Relaxed surfaces of Pb3Pd3Bi4 (P4/m)

Miller indices refer to the conventional cell with roughly a = 6.8 Å, c = 22.5 Å. A slab's termination, or an adsorbate's site, needn't be the most stable one. Unless it was free, the lattice is the bulk crystal's, which may come from another functional.

A (001) slab (16 Bi, 12 Pb and 12 Pd atoms), relaxed in r2SCAN with the first 24 atoms held:
40
Lattice="6.8058 0 0 0 6.8058 0 0 0 35.6278" pbc="T T F"
Pb 2.267 1.158 11.679
Pb 5.648 2.267 11.679
Pb 1.158 4.538 11.679
Pb 4.538 5.648 11.679
Pd 0 0 13.189
Pd 3.403 3.403 13.258
Bi 1.692 1.698 14.916
Bi 5.108 1.692 14.916
Bi 1.698 5.114 14.916
Bi 5.114 5.108 14.916
Pd 3.403 0 16.598
Pd 0 3.403 16.598
Bi 1.703 1.7 18.34
Bi 5.106 1.703 18.34
Bi 1.7 5.103 18.34
Bi 5.103 5.106 18.34
Pd 0 0 20.039
Pd 3.403 3.403 20.039
Bi 1.703 1.7 21.737
Bi 5.106 1.703 21.737
Bi 1.7 5.103 21.737
Bi 5.103 5.106 21.737
Pd 3.403 0 23.479
Pd 0 3.403 23.479
Pd 0 0 7.58
Pb 4.597 1.215 8.714
Pb 1.215 2.209 8.714
Pb 5.591 4.597 8.714
Pb 2.209 5.591 8.714
Pd 0 0 10.364
Bi 1.711 1.693 25.174
Bi 5.112 1.711 25.174
Bi 1.693 5.095 25.174
Bi 5.095 5.112 25.174
Pd 0 0 26.782
Pd 3.403 3.403 26.792
Pb 2.092 1.307 28.402
Pb 5.499 2.092 28.402
Pb 1.307 4.714 28.402
Pb 4.714 5.499 28.402

A (001) slab (32 Bi, 24 Pb and 24 Pd atoms), relaxed in r2SCAN with the first 56 atoms held:
80
Lattice="6.8058 0 0 0 13.6117 0 0 0 37.1273" pbc="T T F"
Pb 2.267 1.158 11.679
Pb 5.648 2.267 11.679
Pb 1.158 4.538 11.679
Pb 4.538 5.648 11.679
Pb 2.267 7.964 11.679
Pb 5.648 9.073 11.679
Pb 1.158 11.344 11.679
Pb 4.538 12.453 11.679
Pd 0 0 13.189
Pd 0 6.806 13.189
Pd 3.403 3.403 13.258
Pd 3.403 10.209 13.258
Bi 1.692 1.698 14.916
Bi 5.108 1.692 14.916
Bi 1.698 5.114 14.916
Bi 5.114 5.108 14.916
Bi 1.692 8.504 14.916
Bi 5.108 8.498 14.916
Bi 1.698 11.92 14.916
Bi 5.114 11.914 14.916
Pd 3.403 0 16.598
Pd 0 3.403 16.598
Pd 3.403 6.806 16.598
Pd 0 10.209 16.598
Bi 1.703 1.7 18.34
Bi 5.106 1.703 18.34
Bi 1.7 5.103 18.34
Bi 5.103 5.106 18.34
Bi 1.703 8.506 18.34
Bi 5.106 8.509 18.34
Bi 1.7 11.909 18.34
Bi 5.103 11.912 18.34
Pd 0 0 20.039
Pd 3.403 3.403 20.039
Pd 0 6.806 20.039
Pd 3.403 10.209 20.039
Bi 1.703 1.7 21.737
Bi 5.106 1.703 21.737
Bi 1.7 5.103 21.737
Bi 5.103 5.106 21.737
Bi 1.703 8.506 21.737
Bi 5.106 8.509 21.737
Bi 1.7 11.909 21.737
Bi 5.103 11.912 21.737
Pd 3.403 0 23.479
Pd 0 3.403 23.479
Pd 3.403 6.806 23.479
Pd 0 10.209 23.479
Bi 1.692 1.698 25.161
Bi 5.108 1.692 25.161
Bi 1.698 5.114 25.161
Bi 5.114 5.108 25.161
Bi 1.692 8.504 25.161
Bi 5.108 8.498 25.161
Bi 1.698 11.92 25.161
Bi 5.114 11.914 25.161
Pd 0 0 7.597
Pb 4.603 1.254 8.708
Pb 1.24 2.207 8.721
Pb 5.566 11.404 8.721
Pb 2.203 12.357 8.708
Pb 5.64 4.639 8.759
Pb 2.161 5.655 8.76
Pb 4.645 7.957 8.76
Pb 1.166 8.972 8.759
Pd 0 6.806 10.279
Pd 0 0 10.367
Pd 0 6.806 26.628
Pd 0 0 26.785
Pd 3.387 3.41 26.84
Pd 3.419 10.201 26.84
Pb 2.095 1.227 28.425
Pb 5.457 2.087 28.399
Pb 1.058 4.458 28.358
Pb 4.493 5.616 28.368
Pb 2.313 7.996 28.368
Pb 5.748 9.154 28.358
Pb 1.348 11.525 28.399
Pb 4.711 12.385 28.425
Pd 0 6.806 29.36

A (112) slab (48 Bi, 36 Pb and 36 Pd atoms), relaxed in r2SCAN:
120
Lattice="9.6249 0 0 0 24.6261 0 0 0 30.1037" pbc="T T F"
Pb 0.618 14.842 7.654
Bi 7.303 11.086 8.484
Bi 2.451 11.166 8.474
Pb 8.587 17.618 8.59
Pb 7.241 14.325 8.756
Bi 4.828 7.134 9.135
Bi 0.007 7.158 9.117
Pd 4.969 12.562 9.314
Pd 9.587 12.594 9.295
Pb 0.605 20.522 9.453
Pb 2.066 17.219 9.603
Bi 2.408 3.214 9.83
Bi 7.233 3.223 9.835
Pd 2.419 8.698 9.966
Pd 7.244 8.67 9.985
Pb 2.525 13.873 10.201
Pd 9.547 15.394 10.45
Pd 4.812 4.731 10.634
Pd 0.011 4.757 10.639
Bi 0.044 10.102 10.596
Bi 4.813 10.098 10.596
Bi 4.842 23.894 10.603
Bi 9.623 23.878 10.561
Pb 7.249 20.165 10.667
Bi 2.415 6.192 11.272
Bi 7.22 6.169 11.296
Pb 7.13 16.713 11.264
Pd 9.603 18.341 11.298
Pd 2.417 0.763 11.37
Pd 7.23 0.774 11.39
Bi 0.018 2.281 11.979
Bi 4.815 2.262 11.981
Pb 5.696 13.21 11.984
Pb 8.855 13.208 11.991
Pb 2.53 19.624 12.01
Pd 9.623 21.288 12.139
Pd 4.902 21.438 12.147
Pb 4.155 16.038 12.673
Bi 2.401 22.894 12.679
Bi 7.28 22.896 12.718
Bi 2.433 9.356 12.928
Bi 7.211 9.392 12.92
Pb 0.802 16.196 12.976
Pb 2.433 12.652 13.235
Pd 0.005 10.92 13.529
Pd 4.8 10.943 13.53
Bi 9.624 5.392 13.643
Bi 4.796 5.401 13.656
Pb 5.561 18.968 13.738
Pb 8.735 19.051 13.834
Bi 2.407 1.393 14.327
Bi 7.223 1.425 14.326
Pd 7.193 6.962 14.441
Pb 7.241 15.442 14.404
Pd 2.394 6.935 14.464
Pd 4.792 13.779 14.68
Pb 7.201 11.971 14.978
Bi 0.029 22.008 15.026
Bi 4.825 21.998 15.015
Pd 0 2.909 15.052
Pd 4.812 2.909 15.052
Bi 4.8 8.446 15.089
Bi 9.596 8.435 15.078
Pb 2.424 18.473 15.126
Pd 4.832 16.664 15.423
Pd 7.231 23.508 15.64
Pb 2.384 15.001 15.699
Pd 2.432 23.481 15.662
Bi 2.402 4.392 15.778
Bi 7.218 4.424 15.776
Pb 0.89 11.392 16.27
Bi 4.829 0.416 16.447
Pb 4.064 11.475 16.365
Bi 0.001 0.425 16.461
Pd 4.825 19.5 16.574
Pd 9.62 19.524 16.574
Pb 7.192 17.792 16.869
Pb 8.823 14.247 17.127
Bi 2.414 21.051 17.184
Bi 7.192 21.088 17.175
Bi 2.345 7.547 17.386
Bi 7.224 7.55 17.425
Pb 5.47 14.405 17.431
Pd 4.723 9.006 17.957
Pd 0.002 9.155 17.964
Bi 9.607 3.536 18.124
Bi 4.81 3.555 18.122
Pb 7.095 10.82 18.093
Pb 0.77 17.236 18.113
Pb 3.929 17.233 18.119
Pd 2.395 5.043 18.713
Pd 7.207 5.054 18.733
Pd 0.022 12.102 18.806
Pb 2.495 13.73 18.839
Bi 2.405 24.274 18.807
Bi 7.21 24.251 18.832
Pb 2.376 10.278 19.436
Pd 4.813 1.086 19.469
Pd 9.614 1.06 19.464
Bi 4.783 6.549 19.501
Bi 0.002 6.565 19.543
Bi 4.812 20.345 19.508
Bi 9.581 20.341 19.507
Pd 0.078 15.049 19.654
Pb 7.1 16.571 19.903
Pd 7.206 21.746 20.137
Pd 2.38 21.773 20.119
Bi 2.392 2.594 20.269
Bi 7.217 2.603 20.274
Pb 7.559 13.224 20.501
Pb 9.02 9.922 20.65
Pd 0.038 17.85 20.809
Pd 4.656 17.882 20.79
Bi 4.797 23.309 20.969
Bi 9.618 23.286 20.986
Pb 2.384 16.118 21.347
Pb 1.038 12.825 21.514
Bi 7.174 19.277 21.63
Bi 2.322 19.357 21.62
Pb 9.006 15.601 22.449

A (100) slab (32 Bi, 24 Pb and 24 Pd atoms), relaxed in r2SCAN with the first 33 atoms held:
80
Lattice="6.8058 0 0 0 22.6673 0 0 0 28.0717" pbc="T T F"
Pb 4.538 2.975 11.791
Pb 4.538 19.693 11.791
Pb 2.241 0 11.862
Bi 1.698 6.211 12.325
Bi 5.114 6.211 12.331
Bi 1.7 9.635 12.336
Bi 5.103 9.635 12.333
Bi 1.7 13.032 12.336
Bi 5.103 13.032 12.333
Bi 1.698 16.456 12.325
Bi 5.114 16.456 12.331
Pb 5.577 0 12.874
Pb 1.158 2.975 12.9
Pb 1.158 19.693 12.9
Pd 3.403 4.553 14.036
Pd 0 7.893 14.036
Pd 3.403 11.334 14.036
Pd 0 14.774 14.036
Pd 3.403 18.114 14.036
Pb 1.229 0 15.197
Pb 5.648 2.975 15.171
Pb 5.648 19.693 15.171
Bi 1.692 6.211 15.741
Bi 5.108 6.211 15.747
Bi 1.703 9.635 15.739
Bi 5.106 9.635 15.736
Bi 1.703 13.032 15.739
Bi 5.106 13.032 15.736
Bi 1.692 16.456 15.741
Bi 5.108 16.456 15.747
Pb 4.564 0 16.21
Pb 2.267 2.975 16.281
Pb 2.267 19.693 16.281
Pd 3.559 11.334 8.246
Pb 6.011 2.882 8.36
Pb 6.011 19.786 8.36
Pb 1.076 0 8.478
Bi 4.905 6.074 8.977
Bi 1.77 6.202 8.984
Bi 5.26 9.415 9.019
Bi 1.694 9.542 8.993
Bi 1.694 13.126 8.993
Bi 5.26 13.253 9.019
Bi 1.77 16.465 8.984
Bi 4.905 16.593 8.977
Pb 4.654 0 9.369
Pb 2.253 2.986 9.491
Pb 2.253 19.681 9.491
Pd 6.762 4.547 10.633
Pd 0.022 11.334 10.634
Pd 6.762 18.12 10.633
Pd 3.396 7.897 10.686
Pd 3.396 14.771 10.686
Pd 0.001 1.508 10.778
Pd 0.001 21.159 10.778
Pd 0.087 1.486 17.34
Pd 0.087 21.182 17.34
Pd 6.788 4.507 17.435
Pd 3.391 7.907 17.426
Pd 6.791 11.334 17.425
Pd 3.391 14.76 17.426
Pd 6.788 18.16 17.435
Pb 4.611 2.752 18.504
Pb 4.611 19.915 18.504
Pb 2.208 0 18.727
Bi 5.003 6.123 19.134
Bi 1.687 6.195 19.056
Bi 1.707 9.72 19.121
Bi 5.007 9.703 19.082
Bi 1.707 12.948 19.121
Bi 5.007 12.965 19.082
Bi 1.687 16.472 19.056
Bi 5.003 16.544 19.134
Pb 5.954 0 19.788
Pb 0.827 2.936 19.804
Pb 0.827 19.731 19.804
Pd 6.743 7.953 20.13
Pd 6.743 14.715 20.13
Pd 3.197 4.269 20.204
Pd 3.197 18.399 20.204

A (102) slab (32 Bi, 24 Pb and 24 Pd atoms), relaxed in r2SCAN with the first 29 atoms held:
80
Lattice="6.8058 0 0 0 26.4402 0 0 0 27.245" pbc="T T F"
Pd 0 17.194 11.464
Pb 2.241 15.296 11.759
Bi 1.692 7.975 11.887
Bi 5.108 7.972 11.892
Pd 0 24.448 11.851
Bi 1.692 22.128 12.447
Pd 3.403 5.659 12.476
Bi 5.108 22.125 12.452
Pb 5.577 14.775 12.627
Bi 1.7 3.289 13.04
Bi 5.103 3.29 13.037
Pd 0 19.773 13.014
Pb 5.648 11.043 13.065
Pb 4.538 17.883 13.229
Pd 3.403 0.957 13.622
Pb 2.267 10.472 14.016
Pd 0 8.581 14.231
Pb 1.158 17.312 14.18
Bi 1.703 25.064 14.208
Bi 5.106 25.066 14.205
Pb 1.229 13.579 14.618
Bi 1.698 6.23 14.793
Bi 5.114 6.227 14.798
Pd 3.403 22.696 14.768
Pd 0 3.907 15.394
Bi 1.698 20.383 15.353
Bi 5.114 20.38 15.358
Pb 4.564 13.058 15.486
Pd 0 11.161 15.78
Pb 5.699 14.02 7.495
Pb 2.041 13.606 8.162
Bi 1.597 1.963 8.502
Bi 5.228 1.973 8.497
Pb 0.894 16.745 8.721
Bi 1.637 9.439 8.839
Bi 5.138 9.39 8.829
Pd 6.714 11.67 8.793
Pd 3.406 26.256 9.253
Bi 1.722 23.949 9.487
Bi 5.11 23.964 9.484
Pb 4.595 16.358 9.633
Pd 6.802 7.285 9.778
Bi 1.712 4.972 10.056
Bi 5.101 4.965 10.055
Pb 4.458 12.647 10.173
Pd 0.06 14.388 10.164
Pb 5.584 19.624 10.334
Pd 3.429 21.838 10.294
Pd 0.006 2.735 10.776
Pd 3.439 10.097 11.055
Pb 2.193 19.08 11.085
Pb 1.273 11.983 11.156
Bi 1.668 0.363 11.348
Bi 5.143 0.37 11.342
Bi 1.664 1.564 15.913
Bi 5.135 1.57 15.911
Pb 5.543 16.365 16.092
Pb 4.594 9.307 16.16
Pd 3.376 18.258 16.187
Pd 6.8 25.71 16.58
Pd 3.372 6.726 16.932
Pb 1.108 8.714 16.968
Pd 6.738 13.949 17.085
Pb 2.363 15.686 17.055
Bi 1.637 23.35 17.113
Bi 5.155 23.341 17.121
Pd 0.004 20.97 17.483
Pb 2.208 11.952 17.613
Bi 1.668 4.552 17.72
Bi 5.108 4.57 17.713
Pd 3.398 2.343 17.959
Bi 1.687 18.913 18.434
Bi 5.166 18.853 18.426
Pb 5.899 11.585 18.525
Pd 0.115 16.638 18.456
Pd 3.391 24.705 18.647
Bi 1.599 0.26 18.869
Bi 5.181 0.264 18.866
Pb 4.775 14.74 19.088
Pb 1.143 14.278 19.734

A (113) slab (48 Bi, 36 Pb and 36 Pd atoms), relaxed in r2SCAN with the first 40 atoms held:
120
Lattice="9.6249 0 0 4.8125 26.8746 0 0 0 25.8011" pbc="T T F"
Pb 8.841 10.138 11.316
Pb 5.597 10.155 11.289
Pb 7.171 13.564 11.475
Bi 2.416 6.122 11.597
Bi 7.209 6.127 11.59
Pd 9.625 15.192 11.663
Bi 4.81 1.943 11.784
Bi 9.627 1.944 11.783
Pb 7.203 16.878 11.807
Bi 7.219 24.659 11.99
Bi 12.031 24.661 11.986
Bi 4.817 20.484 12.17
Bi 9.62 20.474 12.186
Pd 9.625 7.522 12.484
Pd 4.812 7.581 12.521
Pd 2.406 3.413 12.719
Pd 7.219 3.413 12.719
Pb 2.39 9.275 12.671
Pb 10.341 12.63 12.941
Pb 4.097 12.681 12.86
Pd 4.812 26.093 12.901
Pd 9.625 26.093 12.901
Pb 12.047 16.036 13.13
Pd 7.219 21.898 13.082
Pd 12.031 21.898 13.082
Pd 9.625 17.73 13.28
Pd 4.812 17.789 13.317
Bi 4.817 4.837 13.615
Bi 9.62 4.826 13.631
Bi 2.406 0.65 13.815
Bi 7.219 0.652 13.811
Pb 7.235 8.433 13.994
Bi 4.81 23.367 14.018
Bi 9.627 23.367 14.017
Pd 4.812 10.119 14.138
Bi 7.228 19.184 14.211
Bi 12.022 19.189 14.204
Pb 7.266 11.747 14.326
Pb 5.597 15.173 14.485
Pb 8.841 15.156 14.512
Pb 10.505 12.368 7.356
Bi 2.445 8.506 7.488
Bi 7.313 8.485 7.489
Pb 4.142 12.468 7.529
Pb 12.183 15.899 7.478
Bi 4.822 4.394 7.674
Bi 9.636 4.39 7.666
Bi 2.407 0.316 7.889
Bi 7.219 0.312 7.88
Pb 12.035 19.363 7.929
Pd 4.69 17.599 8.113
Bi 4.791 23.04 8.144
Bi 9.606 23.093 8.123
Pb 7.369 11.633 8.313
Pd 4.964 9.905 8.465
Pd 9.652 9.878 8.516
Pd 7.234 5.836 8.643
Pd 2.43 5.854 8.654
Pb 9.088 15.077 8.683
Pd 4.816 1.753 8.82
Pd 9.633 1.757 8.82
Pb 5.568 15.055 8.856
Pb 7.143 18.72 8.915
Pd 7.217 24.505 9.045
Pd 12.02 24.514 9.041
Pd 4.745 20.319 9.281
Pd 9.624 20.397 9.263
Bi 9.652 7.209 9.437
Bi 4.835 7.251 9.431
Bi 2.418 3.167 9.623
Bi 7.225 3.156 9.626
Pb 2.466 10.753 9.795
Bi 4.81 25.944 9.82
Bi 9.622 25.946 9.825
Bi 7.191 21.796 10.042
Pd 9.528 12.608 10.129
Bi 12.004 21.836 10.065
Pb 12.031 14.121 10.175
Pb 10.216 17.701 10.284
Pb 3.843 17.718 10.631
Pb 10.594 7.593 15.17
Pb 4.221 7.61 15.517
Pb 2.407 11.19 15.626
Bi 2.434 3.474 15.736
Pd 4.909 12.702 15.672
Bi 7.246 3.515 15.759
Pb 11.972 14.558 16.006
Bi 4.815 26.242 15.981
Bi 9.628 26.239 15.976
Bi 12.02 22.143 16.178
Bi 7.213 22.155 16.175
Bi 4.785 18.102 16.364
Bi 9.602 18.06 16.37
Pd 4.813 4.914 16.538
Pd 9.693 4.991 16.52
Pd 2.418 0.796 16.76
Pd 7.22 0.806 16.756
Pb 7.294 6.591 16.886
Pb 8.869 10.256 16.945
Pd 4.804 23.554 16.981
Pd 9.621 23.558 16.981
Pb 5.349 10.234 17.118
Pd 12.007 19.457 17.147
Pd 7.203 19.475 17.158
Pd 4.785 15.432 17.285
Pd 9.473 15.406 17.336
Pb 7.069 13.678 17.488
Bi 4.831 2.218 17.678
Bi 9.646 2.271 17.657
Pd 9.747 7.711 17.688
Pb 2.403 5.947 17.872
Bi 7.219 24.998 17.921
Bi 12.03 24.995 17.913
Bi 4.801 20.92 18.136
Bi 9.615 20.917 18.127
Pb 2.255 9.412 18.324
Pb 10.295 12.843 18.272
Bi 7.124 16.826 18.312
Bi 11.993 16.805 18.314
Pb 3.933 12.942 18.445

A (101) slab (32 Bi, 24 Pb and 24 Pd atoms), relaxed in r2SCAN with the first 39 atoms held:
80
Lattice="6.8058 0 0 0 23.667 0 0 0 28.9592" pbc="T T F"
Pd 0 11.215 11.632
Bi 1.703 5.803 11.785
Bi 5.106 5.803 11.782
Pb 2.241 19.399 11.82
Pd 0 0.381 11.932
Pb 1.158 16.252 11.959
Pd 3.403 14.413 12.592
Pb 4.538 22.269 12.607
Bi 1.703 9.056 12.762
Bi 5.106 9.057 12.759
Pb 5.577 19.108 12.789
Pd 3.403 3.645 12.912
Bi 1.692 12.335 13.748
Pb 1.158 21.95 13.669
Bi 5.108 12.333 13.754
Pd 0 6.941 13.901
Bi 1.698 1.548 14.049
Bi 5.114 1.546 14.055
Pb 5.648 15.599 14.134
Pd 3.403 10.236 14.891
Bi 1.7 4.824 15.044
Bi 5.103 4.825 15.041
Pb 1.229 18.44 15.014
Pb 2.267 15.28 15.196
Pd 3.403 23.135 15.211
Pb 5.648 21.296 15.844
Pd 0 13.501 15.871
Bi 1.7 8.078 16.021
Bi 5.103 8.079 16.018
Pb 4.564 18.149 15.983
Pd 0 2.667 16.171
Pd 0 16.383 16.737
Pb 2.267 20.978 16.907
Bi 1.698 11.361 16.995
Bi 5.114 11.359 17.001
Pd 3.403 5.962 17.161
Bi 1.692 0.565 17.321
Bi 5.108 0.564 17.327
Pb 4.538 14.614 17.415
Bi 1.533 13.971 7.375
Bi 5.163 14.037 7.429
Pb 5.695 17.327 7.649
Pb 2.122 17.059 8.477
Pb 0.961 20.286 8.592
Bi 1.805 6.61 8.658
Bi 4.963 6.601 8.661
Pd 3.381 12.145 8.668
Pb 5.904 23.18 9.332
Bi 5.073 9.925 9.426
Pd 6.765 15.347 9.443
Bi 1.706 9.918 9.45
Pb 4.59 20.05 9.464
Pd 6.795 4.692 9.886
Pd 6.758 18.192 10.297
Pb 2.215 22.885 10.372
Bi 1.659 13.276 10.53
Bi 5.124 13.238 10.559
Bi 1.669 2.548 10.727
Bi 5.14 2.51 10.735
Pd 3.403 7.933 10.704
Pb 4.43 16.547 10.782
Pd 6.789 21.122 11.193
Pd 0.018 19.302 17.478
Pd 0.007 9.234 17.916
Bi 1.726 3.869 18.308
Bi 5.05 3.853 18.302
Pb 2.19 17.472 18.369
Pb 0.902 14.271 18.568
Pd 6.805 22.288 18.594
Pd 3.239 12.691 18.718
Pd 3.393 1.688 19.204
Bi 1.796 7.432 19.209
Bi 4.994 7.453 19.202
Pb 5.858 17.184 19.301
Pb 4.783 20.302 19.295
Pd 2.746 22.096 19.45
Pd 6.782 5.476 19.6
Pb 1.042 20.08 20.249
Bi 1.313 0.401 20.585
Bi 4.92 23.459 20.581

A (111) slab (48 Bi, 36 Pb and 36 Pd atoms), relaxed in r2SCAN with the first 58 atoms held:
120
Lattice="9.6249 0 0 4.8125 23.1725 0 0 0 29.8495" pbc="T T F"
Bi 2.416 3.076 11.511
Bi 7.209 3.078 11.503
Pb 12.047 22.921 11.602
Pb 5.597 16.768 11.938
Pb 8.841 16.761 11.969
Bi 2.406 6.427 12.216
Bi 7.219 6.426 12.22
Pb 4.097 19.684 12.524
Pd 4.812 8.088 12.571
Pd 9.625 8.088 12.571
Pb 10.341 19.665 12.618
Bi 7.219 9.749 12.926
Bi 2.406 9.75 12.922
Pb 5.597 22.587 13.173
Pb 8.841 22.581 13.204
Pb 12.015 16.428 13.54
Bi 7.209 13.1 13.631
Bi 12.041 13.098 13.639
Bi 4.817 2.579 13.852
Bi 9.62 2.576 13.87
Pd 9.625 14.721 13.979
Pd 4.812 14.788 13.993
Pd 2.406 4.223 14.21
Pd 7.219 4.223 14.21
Pb 7.266 19.323 14.225
Bi 4.81 5.927 14.572
Bi 9.627 5.927 14.572
Pd 4.812 17.732 14.618
Pb 12.015 22.247 14.775
Pb 7.235 16.102 15.074
Pd 4.812 20.618 15.231
Bi 4.81 9.25 15.278
Bi 9.627 9.25 15.277
Pd 2.406 10.954 15.639
Pd 7.219 10.954 15.639
Pb 11.983 19.026 15.625
Pd 9.625 0.389 15.856
Pd 4.812 0.456 15.87
Bi 4.817 12.601 15.979
Bi 9.62 12.598 15.998
Bi 2.397 2.079 16.21
Bi 7.228 2.077 16.219
Pb 7.235 21.922 16.31
Pb 10.409 15.769 16.645
Pb 4.028 15.762 16.676
Bi 2.406 5.427 16.928
Bi 7.219 5.428 16.924
Pb 8.909 18.685 17.232
Pd 4.812 7.089 17.279
Pd 9.625 7.089 17.279
Pb 5.528 18.665 17.325
Bi 2.406 8.75 17.633
Bi 7.219 8.751 17.629
Pb 10.409 21.588 17.881
Pb 13.653 21.581 17.912
Pb 7.203 15.429 18.247
Bi 7.228 12.099 18.347
Bi 12.022 12.101 18.338
Pb 10.328 17.623 7.562
Pb 8.657 20.573 8.071
Pb 7.266 17.222 8.645
Pb 5.613 0.296 8.691
Bi 7.335 13.948 9.002
Bi 12.081 14.014 9.01
Bi 4.807 3.691 9.183
Bi 9.621 3.689 9.223
Pb 11.756 20.309 9.256
Pd 4.991 15.526 9.496
Pd 9.606 15.634 9.487
Pd 2.411 5.21 9.743
Pd 7.211 5.216 9.737
Bi 9.616 6.847 9.791
Bi 4.819 6.891 9.818
Pb 2.438 0.071 9.912
Pd 9.523 18.644 10.129
Pb 12.145 17.002 10.252
Bi 4.827 10.163 10.516
Bi 9.637 10.19 10.524
Pd 9.565 21.598 10.707
Pb 7.062 19.961 10.829
Pd 7.25 11.853 10.986
Pd 12.038 11.86 10.975
Pd 4.768 1.435 11.172
Pd 9.67 1.534 11.192
Bi 4.817 13.415 11.272
Bi 9.665 13.437 11.253
Bi 4.783 1.642 18.627
Bi 9.625 1.643 18.607
Pd 4.77 13.683 18.656
Pd 9.653 13.76 18.681
Pd 2.396 3.254 19.047
Pd 7.209 3.267 19.018
Pb 12.187 18.358 19.02
Pd 9.671 16.739 19.162
Bi 4.81 4.932 19.255
Bi 9.618 4.931 19.258
Pb 7.128 21.301 19.584
Pd 9.728 19.676 19.715
Bi 4.824 8.517 19.979
Bi 9.626 8.503 19.957
Pb 11.955 15.07 19.989
Pd 2.428 10.047 20.273
Pd 7.225 10.051 20.279
Pd 9.665 22.649 20.404
Pd 14.294 22.716 20.407
Pb 7.48 18.066 20.608
Bi 4.819 11.718 20.719
Bi 9.659 11.711 20.775
Bi 7.142 1.112 20.937
Bi 2.376 1.045 20.952
Pb 8.675 14.893 21.157
Pb 12.005 21.006 21.223
Bi 2.413 4.73 21.676
Bi 7.218 4.759 21.673
Pd 4.815 6.315 21.681
Pd 9.635 6.321 21.674
Pb 10.596 17.748 21.79
Bi 2.408 7.856 22.242
Bi 7.231 7.872 22.26
Pb 8.957 20.675 22.323

A (110) slab (48 Bi, 36 Pb and 36 Pd atoms), relaxed in r2SCAN with the first 58 atoms held:
120
Lattice="9.6249 0 0 0 22.6673 0 0 0 28.993" pbc="T T F"
Pb 4.097 0 12.042
Pb 0.716 0 12.138
Pb 5.597 2.975 12.074
Pb 8.841 2.975 12.106
Bi 0.004 6.211 12.081
Bi 4.808 6.211 12.1
Pd 2.406 7.893 12.09
Pd 7.219 7.893 12.09
Bi 4.815 9.635 12.09
Bi 9.623 9.635 12.09
Bi 4.815 13.032 12.09
Bi 9.623 13.032 12.09
Pd 2.406 14.774 12.09
Pd 7.219 14.774 12.09
Bi 0.004 16.456 12.081
Bi 4.808 16.456 12.1
Pb 5.597 19.693 12.074
Pb 8.841 19.693 12.106
Pb 2.39 2.975 13.712
Pb 2.39 19.693 13.712
Pb 7.266 0 13.781
Pd 4.812 1.475 14.496
Pd 4.812 4.484 14.496
Pd 0 4.553 14.496
Bi 2.416 6.211 14.501
Bi 7.209 6.211 14.492
Bi 2.406 9.635 14.494
Bi 7.219 9.635 14.499
Pd 0 11.334 14.496
Pd 4.812 11.334 14.496
Bi 2.406 13.032 14.494
Bi 7.219 13.032 14.499
Bi 2.416 16.456 14.501
Bi 7.209 16.456 14.492
Pd 0 18.114 14.496
Pd 4.812 18.183 14.496
Pd 4.812 21.192 14.496
Pb 2.358 0 15.212
Pb 7.235 2.975 15.281
Pb 7.235 19.693 15.281
Pb 8.909 0 16.855
Pb 0.784 2.975 16.887
Pb 4.028 2.975 16.919
Bi 4.817 6.211 16.893
Bi 9.62 6.211 16.912
Pd 2.406 7.893 16.903
Pd 7.219 7.893 16.903
Bi 0.002 9.635 16.903
Bi 4.81 9.635 16.903
Bi 0.002 13.032 16.903
Bi 4.81 13.032 16.903
Pd 2.406 14.774 16.903
Pd 7.219 14.774 16.903
Bi 4.817 16.456 16.893
Bi 9.62 16.456 16.912
Pb 0.784 19.693 16.887
Pb 4.028 19.693 16.919
Pb 5.528 0 16.951
Pb 8.626 0 7.476
Pb 0.671 2.963 7.546
Pb 0.671 19.704 7.546
Pb 2.07 0 8.638
Pb 7.254 3.059 8.769
Pb 7.254 19.608 8.769
Bi 2.419 6.204 9.678
Bi 7.277 6.236 9.696
Bi 2.4 9.697 9.676
Bi 7.225 9.725 9.654
Bi 7.225 12.942 9.654
Bi 2.4 12.97 9.676
Bi 7.277 16.431 9.696
Bi 2.419 16.463 9.678
Pd 9.587 4.518 9.842
Pd 9.587 18.149 9.842
Pd 9.519 1.476 9.912
Pd 4.923 4.592 9.863
Pd 0.005 11.334 9.903
Pd 4.803 11.334 9.9
Pd 4.923 18.076 9.863
Pd 9.519 21.191 9.912
Pb 7.034 0 10.33
Pb 2.471 3.012 10.34
Pb 2.471 19.655 10.34
Pb 2.597 0 18.65
Pb 7.151 2.798 18.698
Pb 7.151 19.87 18.698
Pd 0.111 1.474 19.124
Pd 0.111 21.193 19.124
Bi 2.368 6.087 19.232
Bi 2.368 16.581 19.232
Pd 0.033 4.454 19.287
Pd 4.752 4.557 19.284
Bi 7.238 6.055 19.287
Bi 2.406 9.688 19.276
Bi 7.217 9.674 19.279
Bi 2.406 12.979 19.276
Bi 7.217 12.994 19.279
Bi 7.238 16.613 19.287
Pd 4.752 18.11 19.284
Pd 0.033 18.214 19.287
Pd 0 11.334 19.373
Pd 4.815 11.334 19.413
Pb 2.451 2.9 20.337
Pb 2.451 19.768 20.337
Pb 7.591 0 20.542
Pd 2.393 7.877 21.372
Pd 7.221 7.878 21.392
Pd 2.393 14.79 21.372
Pd 7.221 14.79 21.392
Pb 1.109 0 21.558
Pb 9.027 2.898 21.579
Bi 4.807 6.319 21.616
Bi 4.807 16.349 21.616
Pb 9.027 19.769 21.579
Bi 0.008 6.336 21.686
Bi 4.813 9.48 21.719
Bi 9.615 9.537 21.704
Bi 9.615 13.13 21.704
Bi 4.813 13.187 21.719
Bi 0.008 16.332 21.686
